Relaxed structures from a DFT study of Zr on In's site at the inversion domain boundary of the type IDB* on (10-10) in InN (P63mc)

They can include metastable forms and reference structures, such as a clean host or a free molecule. Learned potentials proposed many of the starting structures, and made any amorphous part.

A guest at one site (In143N144Zr, charge +1), relaxed in r2SCAN:
288
Lattice="10.6427 0 0 0 11.4441 0 0 0 36.9844" pbc="T T T"
In 3.561 0.001 0.952
In 7.095 0.005 0.959
In 10.629 0.001 0.952
N 0.002 3.55 0.966
N 3.546 3.55 0.966
N 7.095 3.557 0.967
In 3.549 5.726 0.96
In 7.095 5.729 0.959
In 10.641 5.726 0.96
N 0.003 9.279 0.971
N 3.546 9.279 0.971
N 7.095 9.28 0.968
N 5.319 0.696 1.995
N 8.871 0.696 1.995
In 1.774 2.876 1.974
In 5.324 2.868 1.983
In 8.867 2.868 1.983
N 1.774 6.416 1.999
N 5.321 6.414 1.991
N 8.87 6.414 1.991
In 1.774 8.577 1.973
In 5.324 8.583 1.983
In 8.866 8.583 1.983
N 1.774 0.666 2.057
Zr 1.774 0.015 4.04
In 5.338 0.002 4.034
In 8.853 0.002 4.034
N 1.774 3.532 4.037
N 5.32 3.551 4.038
N 8.871 3.551 4.038
In 1.774 5.713 4.039
In 5.323 5.728 4.038
In 8.868 5.728 4.038
N 5.319 9.281 4.037
N 8.872 9.28 4.037
N 1.774 9.369 4.037
N 0.054 0.668 5.027
N 3.494 0.668 5.027
N 7.095 0.699 5.064
In 3.557 2.875 5.062
In 7.095 2.87 5.062
In 10.634 2.875 5.062
N 0.007 6.418 5.056
N 3.541 6.418 5.056
N 7.095 6.415 5.059
In 3.558 8.577 5.061
In 7.095 8.581 5.058
In 10.633 8.577 5.061
In 3.55 0.009 7.142
In 7.095 0.009 7.128
In 10.641 0.009 7.142
N 0 3.566 7.099
N 3.548 3.566 7.099
N 7.095 3.573 7.102
In 0.001 5.736 7.125
In 3.547 5.736 7.125
In 7.095 5.738 7.124
N 0.003 9.293 7.096
N 3.545 9.293 7.096
N 7.095 9.291 7.099
N 1.774 0.695 8.103
N 5.32 0.696 8.1
N 8.87 0.696 8.1
In 1.774 2.904 8.114
In 5.325 2.906 8.114
In 8.866 2.906 8.114
N 1.774 6.408 8.109
N 5.32 6.411 8.107
N 8.871 6.411 8.107
In 1.774 8.614 8.113
In 5.323 8.616 8.11
In 8.868 8.616 8.11
In 1.774 0.676 10.28
In 5.321 0.675 10.277
In 8.87 0.675 10.277
N 1.774 2.881 10.263
N 5.322 2.88 10.264
N 8.869 2.88 10.264
In 1.774 6.394 10.281
In 5.321 6.396 10.279
In 8.869 6.396 10.279
N 1.774 8.602 10.263
N 5.321 8.603 10.261
N 8.87 8.603 10.261
In 0 3.555 11.265
In 3.548 3.555 11.265
In 7.095 3.555 11.265
N 0 5.719 11.27
N 3.548 5.719 11.27
N 7.095 5.719 11.268
In 0 9.276 11.263
In 3.548 9.276 11.263
In 7.095 9.276 11.261
N 0 11.441 11.266
N 3.548 11.441 11.266
N 7.095 11.441 11.263
In 0 0.698 13.327
In 3.548 0.698 13.327
In 7.095 0.698 13.325
N 0 2.865 13.312
N 3.548 2.865 13.312
N 7.095 2.865 13.311
In 0 6.42 13.328
In 3.548 6.42 13.328
In 7.095 6.421 13.327
N 0 8.588 13.311
N 3.548 8.588 13.311
N 7.095 8.588 13.309
N 1.774 0.002 14.334
N 5.322 0.002 14.334
N 8.869 0.002 14.334
In 1.774 3.553 14.341
In 5.322 3.553 14.341
In 8.869 3.553 14.341
N 1.774 5.724 14.336
N 5.322 5.724 14.336
N 8.869 5.724 14.336
In 1.774 9.275 14.34
In 5.322 9.275 14.34
In 8.869 9.275 14.34
In 1.774 0.692 16.391
In 5.322 0.692 16.39
In 8.869 0.692 16.39
N 1.774 2.862 16.384
N 5.321 2.862 16.384
N 8.869 2.862 16.384
In 1.774 6.414 16.392
In 5.322 6.414 16.391
In 8.869 6.414 16.391
N 1.774 8.584 16.384
N 5.322 8.584 16.383
N 8.869 8.584 16.383
N 0 0.001 17.407
N 3.548 0.001 17.407
N 7.095 0.001 17.408
In 0 3.552 17.412
In 3.548 3.552 17.412
In 7.095 3.552 17.412
N 0 5.723 17.408
N 3.548 5.723 17.408
N 7.095 5.723 17.408
In 0 9.274 17.412
In 3.548 9.274 17.412
In 7.095 9.274 17.412
In 0 0.691 19.46
In 3.548 0.691 19.46
In 7.095 0.691 19.46
N 0 2.862 19.457
N 3.548 2.862 19.457
N 7.095 2.862 19.457
In 0 6.413 19.46
In 3.548 6.413 19.46
In 7.095 6.413 19.46
N 0 8.584 19.457
N 3.548 8.584 19.457
N 7.095 8.584 19.457
N 1.774 0.001 20.481
N 5.321 0.001 20.481
N 8.869 0.001 20.481
In 1.774 3.553 20.481
In 5.321 3.553 20.481
In 8.869 3.553 20.481
N 1.774 5.723 20.481
N 5.321 5.723 20.481
N 8.869 5.723 20.481
In 1.774 9.275 20.481
In 5.321 9.275 20.481
In 8.869 9.275 20.481
In 1.774 0.692 22.532
In 5.321 0.692 22.531
In 8.869 0.692 22.531
N 1.774 2.863 22.53
N 5.321 2.863 22.53
N 8.869 2.863 22.53
In 1.774 6.414 22.532
In 5.321 6.414 22.532
In 8.869 6.414 22.532
N 1.774 8.585 22.53
N 5.321 8.585 22.53
N 8.869 8.585 22.53
In 0 3.559 23.545
In 3.548 3.56 23.545
In 7.095 3.559 23.545
In 0 9.282 23.545
In 3.548 9.282 23.545
In 7.095 9.282 23.545
N 0 0.005 23.554
N 3.548 0.005 23.554
N 7.095 0.005 23.554
N 0 5.727 23.554
N 3.548 5.727 23.554
N 7.095 5.727 23.554
In 0 0.694 25.608
In 3.548 0.694 25.608
In 7.095 0.694 25.608
N 0 2.859 25.597
N 3.548 2.859 25.597
N 7.095 2.859 25.597
In 0 6.416 25.608
In 3.548 6.416 25.608
In 7.095 6.416 25.608
N 0 8.581 25.598
N 3.548 8.581 25.598
N 7.095 8.581 25.598
N 1.774 0.02 26.602
N 5.322 0.02 26.602
N 8.869 0.02 26.602
In 1.774 3.536 26.593
In 5.322 3.536 26.593
In 8.869 3.536 26.593
N 1.774 5.742 26.601
N 5.322 5.742 26.602
N 8.869 5.742 26.602
In 1.774 9.258 26.594
In 5.322 9.258 26.594
In 8.869 9.258 26.594
In 1.774 0.042 28.758
In 5.322 0.042 28.759
In 8.869 0.042 28.759
N 1.774 3.557 28.759
N 5.322 3.557 28.759
N 8.869 3.557 28.759
In 1.774 5.764 28.758
In 5.322 5.764 28.758
In 8.869 5.764 28.758
N 1.774 9.279 28.76
N 5.322 9.279 28.76
N 8.869 9.279 28.76
In 0 2.881 29.743
In 3.548 2.881 29.743
In 7.095 2.881 29.743
In 0 8.603 29.744
In 3.548 8.603 29.744
In 7.095 8.603 29.745
N 0 0.716 29.765
N 3.548 0.716 29.765
N 7.095 0.716 29.767
N 0 6.438 29.764
N 3.548 6.438 29.764
N 7.095 6.438 29.765
In 0 0.01 31.807
In 3.548 0.01 31.807
In 7.095 0.011 31.809
N 0 3.565 31.807
N 3.548 3.565 31.807
N 7.095 3.566 31.808
In 0 5.733 31.806
In 3.548 5.733 31.806
In 7.095 5.733 31.807
N 0 9.287 31.809
N 3.548 9.287 31.809
N 7.095 9.288 31.81
N 1.774 0.704 32.833
N 5.32 0.705 32.835
N 8.87 0.705 32.835
In 1.774 2.876 32.818
In 5.322 2.876 32.819
In 8.869 2.876 32.819
N 1.774 6.426 32.831
N 5.321 6.427 32.832
N 8.87 6.427 32.832
In 1.774 8.597 32.82
In 5.321 8.598 32.822
In 8.869 8.598 32.822
In 1.774 0.006 34.869
In 5.322 0.01 34.873
In 8.869 0.01 34.873
N 1.774 3.561 34.878
N 5.322 3.561 34.88
N 8.869 3.561 34.88
In 1.774 5.732 34.87
In 5.322 5.732 34.871
In 8.869 5.732 34.871
N 1.774 9.282 34.882
N 5.32 9.284 34.883
N 8.87 9.284 34.883
N 0.005 0.7 35.91
N 3.543 0.7 35.91
N 7.095 0.699 35.907
In 0 2.872 35.888
In 3.548 2.872 35.888
In 7.095 2.87 35.893
N 0.001 6.419 35.906
N 3.547 6.419 35.906
N 7.095 6.421 35.904
In 0 8.588 35.893
In 3.548 8.588 35.893
In 7.095 8.591 35.894

A guest at one site (In143N144Zr, charge +1), relaxed in r2SCAN:
288
Lattice="10.6427 0 0 0 11.4441 0 0 0 36.9844" pbc="T T T"
N 0.053 3.525 0.998
N 3.494 3.525 0.998
N 7.095 3.556 0.962
In 3.556 5.736 0.958
In 7.095 5.731 0.958
In 10.633 5.736 0.958
N 0.007 9.276 0.97
N 3.54 9.276 0.97
N 7.095 9.271 0.967
In 3.558 11.438 0.959
In 7.095 11.441 0.962
In 10.632 11.438 0.958
N 5.319 0.693 1.989
N 8.871 0.693 1.989
N 1.774 0.785 1.989
Zr 1.774 2.873 1.987
In 5.337 2.858 1.994
In 8.852 2.858 1.994
N 1.774 6.388 1.99
N 5.32 6.408 1.988
N 8.87 6.408 1.988
In 1.774 8.569 1.989
In 5.322 8.584 1.99
In 8.868 8.584 1.99
In 5.324 0.001 4.045
In 8.866 0.001 4.045
N 1.774 3.527 3.969
N 5.319 3.558 4.031
N 8.871 3.558 4.031
In 5.324 5.731 4.045
In 8.866 5.731 4.045
N 1.774 9.278 4.027
N 5.32 9.275 4.035
N 8.87 9.275 4.035
In 1.774 5.738 4.054
In 1.774 11.441 4.055
N 0.002 0.696 5.055
N 3.545 0.696 5.055
N 7.095 0.697 5.058
In 3.561 2.858 5.068
In 7.095 2.863 5.06
In 10.629 2.858 5.068
N 0.002 6.412 5.06
N 3.545 6.412 5.06
N 7.095 6.419 5.06
In 3.549 8.584 5.06
In 7.095 8.587 5.061
In 10.641 8.584 5.06
In 0 0.012 7.128
In 3.547 0.012 7.128
In 7.095 0.015 7.126
N 0.004 3.573 7.093
N 3.543 3.573 7.093
N 7.095 3.573 7.097
In 0 5.74 7.131
In 3.547 5.74 7.131
In 7.095 5.739 7.127
N 0.001 9.292 7.098
N 3.547 9.292 7.098
N 7.095 9.295 7.101
N 1.774 0.692 8.106
N 5.32 0.695 8.104
N 8.87 0.695 8.104
In 1.774 2.897 8.112
In 5.322 2.901 8.109
In 8.868 2.901 8.109
N 1.774 6.414 8.111
N 5.321 6.414 8.109
N 8.868 6.414 8.109
In 1.774 8.622 8.113
In 5.322 8.622 8.111
In 8.868 8.622 8.111
In 1.774 0.675 10.278
In 5.321 0.677 10.276
In 8.869 0.677 10.276
N 1.774 2.882 10.262
N 5.32 2.884 10.26
N 8.87 2.884 10.26
In 1.774 6.399 10.281
In 5.321 6.399 10.279
In 8.869 6.399 10.279
N 1.774 8.605 10.264
N 5.321 8.605 10.264
N 8.869 8.605 10.264
N -0.001 -0.001 11.268
N 3.548 -0.001 11.268
N 7.095 0 11.267
In 0 3.557 11.263
In 3.547 3.557 11.263
In 7.095 3.557 11.261
N 0 5.721 11.27
N 3.548 5.721 11.27
N 7.095 5.721 11.27
In -0.001 9.279 11.263
In 3.548 9.279 11.263
In 7.095 9.279 11.262
In 0 0.7 13.326
In 3.548 0.7 13.326
In 7.095 0.7 13.325
N 0 2.867 13.311
N 3.547 2.867 13.311
N 7.095 2.867 13.309
In 0 6.422 13.327
In 3.548 6.422 13.327
In 7.095 6.422 13.327
N 0 8.589 13.312
N 3.547 8.589 13.312
N 7.095 8.59 13.311
N 1.774 0.004 14.336
N 5.321 0.004 14.336
N 8.868 0.004 14.336
In 1.774 3.555 14.339
In 5.321 3.555 14.339
In 8.868 3.555 14.339
N 1.774 5.725 14.337
N 5.321 5.725 14.336
N 8.868 5.725 14.337
In 1.774 9.277 14.34
In 5.321 9.277 14.339
In 8.868 9.277 14.339
In 1.774 0.694 16.39
In 5.321 0.694 16.39
In 8.869 0.694 16.39
N 1.774 2.864 16.384
N 5.321 2.864 16.384
N 8.869 2.864 16.384
In 1.774 6.416 16.39
In 5.321 6.416 16.39
In 8.869 6.416 16.39
N 1.774 8.586 16.385
N 5.321 8.586 16.385
N 8.869 8.586 16.385
N 0 0.002 17.409
N 3.547 0.002 17.409
N 7.095 0.002 17.409
In 0 3.554 17.411
In 3.547 3.554 17.411
In 7.095 3.554 17.411
N 0 5.724 17.409
N 3.547 5.724 17.409
N 7.095 5.724 17.409
In 0 9.276 17.411
In 3.547 9.276 17.411
In 7.095 9.276 17.411
In 0 0.692 19.459
In 3.547 0.692 19.459
In 7.095 0.693 19.459
N 0 2.863 19.458
N 3.547 2.863 19.458
N 7.095 2.863 19.458
In 0 6.415 19.459
In 3.547 6.414 19.459
In 7.095 6.415 19.459
N 0 8.585 19.458
N 3.547 8.585 19.458
N 7.095 8.585 19.458
N 1.774 0.003 20.482
N 5.321 0.003 20.482
N 8.869 0.003 20.482
In 1.774 3.554 20.48
In 5.321 3.554 20.48
In 8.869 3.554 20.48
N 1.774 5.725 20.482
N 5.321 5.725 20.482
N 8.869 5.725 20.482
In 1.774 9.277 20.48
In 5.321 9.277 20.48
In 8.869 9.277 20.48
In 1.774 0.693 22.531
In 5.321 0.693 22.531
In 8.869 0.693 22.531
N 1.774 2.864 22.531
N 5.321 2.864 22.531
N 8.869 2.864 22.531
In 1.774 6.415 22.531
In 5.321 6.415 22.531
In 8.869 6.415 22.531
N 1.774 8.586 22.531
N 5.321 8.586 22.531
N 8.869 8.586 22.531
In 0 3.561 23.544
In 3.547 3.561 23.544
In 7.095 3.561 23.544
In 0 9.283 23.544
In 3.547 9.283 23.544
In 7.095 9.283 23.544
N 0 0.006 23.555
N 3.547 0.006 23.555
N 7.095 0.006 23.555
N 0 5.728 23.554
N 3.547 5.728 23.554
N 7.095 5.728 23.555
In 0 0.695 25.607
In 3.547 0.695 25.607
In 7.095 0.695 25.607
N 0 2.86 25.599
N 3.548 2.86 25.599
N 7.095 2.86 25.598
In 0 6.417 25.607
In 3.547 6.417 25.607
In 7.095 6.417 25.607
N 0 8.582 25.598
N 3.547 8.582 25.598
N 7.095 8.582 25.598
N 1.774 0.022 26.602
N 5.321 0.022 26.603
N 8.869 0.022 26.603
In 1.774 3.537 26.593
In 5.321 3.537 26.593
In 8.869 3.537 26.593
N 1.774 5.743 26.602
N 5.321 5.743 26.602
N 8.869 5.743 26.602
In 1.774 9.259 26.592
In 5.321 9.259 26.593
In 8.869 9.259 26.593
In 1.774 0.042 28.757
In 5.321 0.042 28.758
In 8.868 0.042 28.758
N 1.774 3.557 28.761
N 5.322 3.558 28.762
N 8.868 3.558 28.762
In 1.774 5.764 28.757
In 5.321 5.765 28.757
In 8.869 5.765 28.757
N 1.774 9.279 28.759
N 5.321 9.279 28.76
N 8.868 9.279 28.76
In 0 2.88 29.743
In 3.547 2.88 29.743
In 7.095 2.881 29.745
In 0 8.603 29.742
In 3.547 8.603 29.742
In 7.095 8.603 29.743
N 0 0.716 29.766
N 3.547 0.716 29.766
N 7.095 0.716 29.768
N 0 6.438 29.765
N 3.547 6.438 29.765
N 7.095 6.438 29.765
In 0 0.008 31.806
In 3.548 0.008 31.806
In 7.095 0.009 31.808
N 0 3.563 31.811
N 3.547 3.563 31.811
N 7.095 3.564 31.814
In 0 5.731 31.804
In 3.547 5.731 31.804
In 7.095 5.732 31.805
N 0 9.285 31.808
N 3.547 9.285 31.808
N 7.095 9.286 31.81
N 1.774 0.701 32.834
N 5.32 0.702 32.835
N 8.87 0.702 32.835
In 1.774 2.872 32.817
In 5.32 2.872 32.82
In 8.869 2.872 32.82
N 1.774 6.423 32.832
N 5.321 6.423 32.831
N 8.869 6.423 32.831
In 1.774 8.594 32.817
In 5.321 8.595 32.819
In 8.869 8.595 32.819
In 1.774 0 34.869
In 5.322 0.002 34.872
In 8.868 0.002 34.872
N 1.774 3.558 34.884
N 5.32 3.559 34.887
N 8.87 3.559 34.887
In 1.774 5.73 34.868
In 5.324 5.731 34.869
In 8.866 5.731 34.869
N 1.774 9.275 34.88
N 5.319 9.277 34.881
N 8.871 9.277 34.881
N 0.002 0.694 35.908
N 3.545 0.694 35.908
N 7.095 0.692 35.905
In 3.55 2.86 35.879
In 7.095 2.859 35.892
In 10.64 2.86 35.879
N -0.001 6.41 35.905
N 3.548 6.41 35.905
N 7.095 6.417 35.902
In 0 8.586 35.895
In 3.547 8.586 35.895
In 7.095 8.588 35.895

A guest at one site (In143N144Zr, charge +1), relaxed in r2SCAN:
288
Lattice="10.6427 0 0 0 11.4441 0 0 0 36.9844" pbc="T T T"
Zr 0.001 0.007 0.966
N 0.001 3.522 0.964
N 3.547 3.542 0.965
N 7.097 3.542 0.965
In 0.001 5.703 0.965
In 3.549 5.719 0.964
In 7.095 5.719 0.964
N 3.546 9.271 0.965
N 7.098 9.271 0.965
N 0.001 9.363 0.964
In 3.564 11.437 0.96
In 7.079 11.437 0.96
N 1.72 0.66 1.956
N 5.322 0.691 1.993
N 8.923 0.66 1.956
In 1.784 2.87 1.996
In 5.322 2.866 1.996
In 8.861 2.87 1.996
N 1.768 6.41 1.984
N 5.322 6.406 1.987
N 8.877 6.41 1.984
In 1.785 8.572 1.995
In 5.322 8.575 1.992
In 8.859 8.572 1.995
N 1.775 3.548 4.033
N 8.869 3.548 4.033
N 5.322 3.555 4.036
In 1.774 5.725 4.046
In 5.322 5.727 4.046
In 8.87 5.725 4.046
N 1.772 9.276 4.03
N 5.322 9.274 4.033
N 8.872 9.276 4.03
In 5.322 11.442 4.048
In 1.777 11.442 4.062
In 8.867 11.442 4.062
N 0.001 0.696 5.055
N 3.547 0.697 5.052
N 7.097 0.697 5.052
In 0.001 2.865 5.064
In 3.551 2.866 5.064
In 7.093 2.866 5.064
N 0.001 6.413 5.058
N 3.546 6.415 5.057
N 7.098 6.415 5.057
In 0.001 8.579 5.064
In 3.549 8.581 5.061
In 7.095 8.581 5.061
In 0.001 0.015 7.13
In 3.548 0.015 7.127
In 7.096 0.015 7.127
N 0.001 3.573 7.1
N 3.548 3.573 7.101
N 7.096 3.573 7.101
In 0.001 5.738 7.129
In 3.548 5.738 7.127
In 7.096 5.739 7.127
N 0.001 9.295 7.099
N 3.547 9.295 7.097
N 7.097 9.295 7.097
N 1.775 0.695 8.106
N 5.322 0.696 8.102
N 8.87 0.695 8.106
In 1.774 2.902 8.112
In 5.322 2.903 8.112
In 8.87 2.902 8.112
N 1.774 6.416 8.108
N 5.322 6.416 8.107
N 8.87 6.416 8.108
In 1.775 8.622 8.111
In 5.322 8.623 8.109
In 8.869 8.622 8.111
In 1.774 0.677 10.277
In 5.322 0.677 10.275
In 8.869 0.677 10.277
N 1.774 2.883 10.264
N 5.322 2.883 10.264
N 8.869 2.883 10.264
In 1.774 6.399 10.278
In 5.322 6.4 10.276
In 8.869 6.399 10.278
N 1.774 8.606 10.264
N 5.322 8.607 10.262
N 8.869 8.606 10.264
N 0 0 11.269
N 3.548 0 11.268
N 7.095 0 11.268
In 0 3.558 11.263
In 3.548 3.558 11.262
In 7.095 3.558 11.262
N 0 5.722 11.27
N 3.548 5.722 11.269
N 7.095 5.722 11.269
In 0 9.28 11.262
In 3.548 9.28 11.262
In 7.095 9.28 11.262
In 0 0.702 13.325
In 3.548 0.702 13.325
In 7.095 0.702 13.325
N 0 2.869 13.312
N 3.548 2.869 13.312
N 7.095 2.869 13.312
In 0 6.424 13.326
In 3.548 6.424 13.325
In 7.095 6.424 13.325
N 0 8.592 13.312
N 3.548 8.592 13.311
N 7.095 8.592 13.311
N 1.774 0.006 14.336
N 5.321 0.006 14.336
N 8.869 0.006 14.336
In 1.774 3.557 14.338
In 5.321 3.557 14.338
In 8.869 3.557 14.338
N 1.774 5.728 14.336
N 5.321 5.728 14.336
N 8.869 5.728 14.336
In 1.774 9.279 14.338
In 5.321 9.279 14.338
In 8.869 9.279 14.338
In 1.774 0.697 16.389
In 5.321 0.697 16.389
In 8.869 0.697 16.389
N 1.774 2.867 16.384
N 5.321 2.867 16.384
N 8.869 2.867 16.384
In 1.774 6.419 16.389
In 5.321 6.419 16.389
In 8.869 6.419 16.389
N 1.774 8.589 16.384
N 5.321 8.589 16.384
N 8.869 8.589 16.384
N 0 0.005 17.408
N 3.548 0.005 17.408
N 7.095 0.005 17.408
In 0 3.557 17.41
In 3.548 3.557 17.41
In 7.095 3.557 17.41
N 0 5.727 17.409
N 3.548 5.727 17.409
N 7.095 5.727 17.409
In 0 9.279 17.41
In 3.548 9.279 17.41
In 7.095 9.279 17.41
In 0 0.696 19.458
In 3.547 0.696 19.458
In 7.095 0.696 19.458
N 0 2.866 19.457
N 3.547 2.866 19.457
N 7.095 2.866 19.457
In 0 6.418 19.458
In 3.547 6.418 19.458
In 7.095 6.418 19.458
N 0 8.588 19.457
N 3.547 8.588 19.457
N 7.095 8.588 19.457
N 1.774 0.006 20.481
N 5.321 0.006 20.481
N 8.869 0.006 20.481
In 1.774 3.558 20.478
In 5.321 3.558 20.478
In 8.869 3.558 20.478
N 1.774 5.728 20.481
N 5.321 5.728 20.481
N 8.869 5.728 20.481
In 1.774 9.28 20.479
In 5.321 9.28 20.479
In 8.869 9.28 20.479
In 1.774 0.696 22.529
In 5.321 0.696 22.529
In 8.869 0.696 22.529
N 1.774 2.867 22.529
N 5.321 2.867 22.529
N 8.869 2.867 22.529
In 1.774 6.418 22.529
In 5.321 6.418 22.529
In 8.869 6.418 22.529
N 1.774 8.589 22.53
N 5.321 8.589 22.53
N 8.869 8.589 22.53
In 0 3.563 23.541
In 3.548 3.564 23.542
In 7.095 3.564 23.542
In 0 9.286 23.542
In 3.548 9.286 23.543
In 7.095 9.286 23.543
N 0 0.009 23.554
N 3.548 0.009 23.554
N 7.095 0.009 23.554
N 0 5.731 23.553
N 3.548 5.731 23.554
N 7.095 5.731 23.554
In 0 0.697 25.605
In 3.548 0.697 25.606
In 7.095 0.697 25.606
N 0 2.862 25.596
N 3.548 2.862 25.596
N 7.095 2.862 25.596
In 0 6.419 25.605
In 3.548 6.42 25.605
In 7.095 6.42 25.605
N 0 8.584 25.597
N 3.548 8.584 25.597
N 7.095 8.584 25.597
N 1.774 0.023 26.602
N 5.321 0.024 26.604
N 8.869 0.023 26.602
In 1.774 3.539 26.589
In 5.321 3.539 26.59
In 8.869 3.539 26.589
N 1.774 5.745 26.601
N 5.321 5.745 26.602
N 8.869 5.745 26.601
In 1.774 9.26 26.591
In 5.321 9.261 26.592
In 8.869 9.26 26.591
In 1.774 0.041 28.756
In 5.322 0.041 28.759
In 8.869 0.041 28.756
N 1.774 3.556 28.757
N 5.322 3.556 28.758
N 8.869 3.556 28.757
In 1.774 5.763 28.755
In 5.322 5.764 28.756
In 8.869 5.763 28.755
N 1.774 9.278 28.759
N 5.322 9.279 28.761
N 8.869 9.278 28.759
In 0 2.879 29.737
In 3.548 2.879 29.739
In 7.095 2.879 29.739
In 0 8.6 29.739
In 3.548 8.601 29.741
In 7.096 8.601 29.741
N 0 0.714 29.767
N 3.547 0.714 29.769
N 7.097 0.714 29.769
N 0 6.435 29.765
N 3.547 6.436 29.766
N 7.096 6.436 29.766
In 0 0.001 31.802
In 3.548 0.004 31.806
In 7.095 0.004 31.806
N 0 3.559 31.805
N 3.548 3.559 31.807
N 7.095 3.559 31.807
In 0 5.727 31.803
In 3.548 5.727 31.804
In 7.095 5.727 31.804
N 0 9.279 31.809
N 3.547 9.282 31.81
N 7.097 9.282 31.81
N 1.77 0.698 32.838
N 5.322 0.697 32.834
N 8.874 0.698 32.838
In 1.774 2.871 32.813
In 5.322 2.869 32.818
In 8.869 2.871 32.813
N 1.773 6.416 32.834
N 5.322 6.419 32.831
N 8.87 6.416 32.834
In 1.774 8.587 32.818
In 5.322 8.589 32.819
In 8.869 8.586 32.818
In 5.322 -0.001 34.871
N 1.772 3.545 34.878
N 8.871 3.545 34.878
N 5.322 3.552 34.878
In 1.776 5.721 34.872
In 5.322 5.723 34.87
In 8.868 5.721 34.872
N 1.772 9.274 34.883
N 5.322 9.274 34.88
N 8.872 9.274 34.883
In 1.788 11.439 34.863
In 8.856 11.439 34.863
N 3.546 0.69 35.907
N 7.098 0.69 35.907
In 0.001 2.871 35.886
In 3.551 2.863 35.895
In 7.093 2.863 35.895
N 0 6.41 35.911
N 3.547 6.407 35.903
N 7.097 6.407 35.903
In 0 8.572 35.885
In 3.551 8.577 35.895
In 7.093 8.577 35.895
N 0 0.66 35.969
